Relaxed surfaces of RbSbO3 (P6322)

Miller indices refer to the conventional cell with roughly a = 5.4 Å, c = 12.9 Å. A slab's termination, or an adsorbate's site, needn't be the most stable one. Unless it was free, the lattice is the bulk crystal's, which may come from another functional.

A (0001) slab (12 O, 4 Rb and 4 Sb atoms), relaxed in r2SCAN+rVV10:
20
Lattice="5.4187 0 0 -2.7094 4.6927 0 0 0 27.7294" pbc="T T F"
Rb 0 3.128 8.04
O 3.802 0.316 9.514
O 1.082 1.242 9.514
O 3.243 3.135 9.514
Sb 2.709 1.564 10.635
Sb 0 0 10.669
O 1.628 0.327 11.795
O 4.321 1.246 11.795
O 2.179 3.119 11.795
Rb 0 3.128 13.364
Rb 2.709 1.564 14.365
O -0.531 1.574 15.934
O 1.612 3.446 15.934
O -1.081 4.366 15.934
Sb 0 0 17.061
Sb 0 3.128 17.094
O 0.534 1.558 18.215
O -1.627 3.451 18.215
O 1.093 4.376 18.215
Rb 2.709 1.564 19.689
